Relaxed structures: P63/mmc Hf(0001) on P63/mmc PtSn(10-10)

8 cells of Hf(0001) on 3 of PtSn(10-10), with [1-100] along [0001]; the film is strained by −0.8% and −2.7% in the plane and +0.7% along its normal. The learned potential PET-MAD placed the film on the substrate, for up to three pairs of terminations. DFT then relaxed up to 6 Å on each side of the interface, with the rest of the substrate held and the rest of the film rigid, and the same atoms of each slab alone.

The interface (Hf40Pt24Sn24), relaxed in r2SCAN+rVV10:
88
Lattice="0 5.4663 0 -12.3842 0 0 0 0 38.4" pbc="T T F"
Sn -8.258 1.37 6.688
Sn -4.129 1.37 6.688
Sn -0.001 1.37 6.688
Pt -10.324 2.757 7.744
Pt -6.196 2.757 7.744
Pt -2.067 2.757 7.744
Pt -10.324 5.452 7.747
Pt -6.196 5.452 7.747
Pt -2.068 5.452 7.747
Sn -8.257 4.101 8.881
Sn -4.129 4.101 8.881
Sn -0.001 4.101 8.881
Sn -10.318 1.369 10.079
Sn -6.19 1.369 10.079
Sn -2.062 1.369 10.079
Pt -8.257 2.734 11.26
Pt -4.129 2.734 11.26
Pt -0.001 2.734 11.26
Pt -8.258 5.465 11.258
Pt -4.13 5.465 11.258
Pt -0.002 5.465 11.258
Sn -10.32 4.1 12.434
Sn -6.192 4.1 12.434
Sn -2.064 4.1 12.434
Sn -8.256 1.367 13.626
Sn -4.128 1.367 13.626
Sn 0 1.367 13.626
Pt -10.339 5.46 14.745
Pt -2.047 5.458 14.744
Pt -6.191 0.016 14.77
Pt -10.296 2.73 14.845
Pt -2.087 2.728 14.843
Pt -6.193 2.733 14.921
Sn -4.13 4.143 16.007
Sn 0 4.091 16.007
Sn -8.253 4.153 16.005
Sn -10.365 1.292 17.131
Sn -2.033 1.292 17.13
Sn -6.196 1.433 17.349
Pt -4.044 0.046 18.303
Pt -8.359 0.053 18.312
Pt -0.004 2.519 18.448
Pt -0.009 5.261 18.495
Sn -10.131 3.831 19.247
Sn -2.273 3.822 19.234
Sn -6.197 4.244 19.197
Pt -4.415 2.236 19.886
Pt -7.999 2.25 19.89
Hf -10.824 1.046 20.435
Hf -1.601 1.044 20.42
Hf -0.015 3.793 21.274
Hf -7.789 0.075 21.509
Hf -4.643 0.085 21.531
Hf -6.211 2.825 21.834
Hf -9.451 3.074 21.994
Hf -2.969 3.085 21.983
Hf -0.037 1.184 23.15
Hf -9.36 0.951 24.133
Hf -6.225 0.959 24.125
Hf -3.086 0.966 24.141
Hf -7.777 3.773 24.248
Hf -4.655 3.774 24.244
Hf -10.977 3.772 24.291
Hf -1.469 3.771 24.297
Hf -10.864 0.07 26.719
Hf -7.768 0.07 26.719
Hf -4.672 0.07 26.719
Hf -1.576 0.07 26.719
Hf -9.316 2.803 26.719
Hf -6.22 2.803 26.719
Hf -3.124 2.803 26.719
Hf -0.028 2.803 26.719
Hf -9.317 1.019 29.293
Hf -6.22 1.019 29.293
Hf -3.124 1.019 29.293
Hf -0.028 1.019 29.293
Hf -10.865 3.752 29.293
Hf -7.769 3.752 29.293
Hf -4.673 3.752 29.293
Hf -1.576 3.752 29.293
Hf -10.868 0.083 31.738
Hf -7.772 0.083 31.738
Hf -4.676 0.083 31.738
Hf -1.58 0.083 31.738
Hf -9.32 2.816 31.738
Hf -6.224 2.816 31.738
Hf -3.128 2.816 31.738
Hf -0.032 2.816 31.738

The strained slab of P63/mmc Hf(0001) alone (Hf40), relaxed in r2SCAN+rVV10:
40
Lattice="0 5.4663 0 -12.3842 0 0 0 0 23.04" pbc="T T F"
Hf -10.87 0.132 6.542
Hf -7.774 0.133 6.542
Hf -4.678 0.133 6.542
Hf -1.582 0.133 6.541
Hf -9.322 2.865 6.542
Hf -6.226 2.865 6.541
Hf -3.13 2.865 6.541
Hf -0.034 2.865 6.541
Hf -9.322 1.078 8.924
Hf -6.225 1.079 8.924
Hf -3.129 1.078 8.924
Hf -0.033 1.079 8.924
Hf -10.87 3.812 8.924
Hf -7.773 3.812 8.924
Hf -4.678 3.811 8.924
Hf -1.581 3.812 8.924
Hf -10.869 0.11 11.52
Hf -7.773 0.11 11.52
Hf -4.677 0.11 11.52
Hf -1.581 0.11 11.52
Hf -9.321 2.843 11.52
Hf -6.225 2.843 11.52
Hf -3.129 2.843 11.52
Hf -0.033 2.843 11.52
Hf -9.322 1.059 14.093
Hf -6.226 1.059 14.093
Hf -3.13 1.059 14.093
Hf -0.034 1.059 14.093
Hf -10.87 3.792 14.093
Hf -7.774 3.792 14.093
Hf -4.678 3.792 14.093
Hf -1.582 3.792 14.093
Hf -10.873 0.123 16.539
Hf -7.777 0.123 16.539
Hf -4.681 0.123 16.539
Hf -1.585 0.123 16.539
Hf -9.325 2.856 16.539
Hf -6.229 2.856 16.539
Hf -3.133 2.856 16.539
Hf -0.037 2.856 16.539
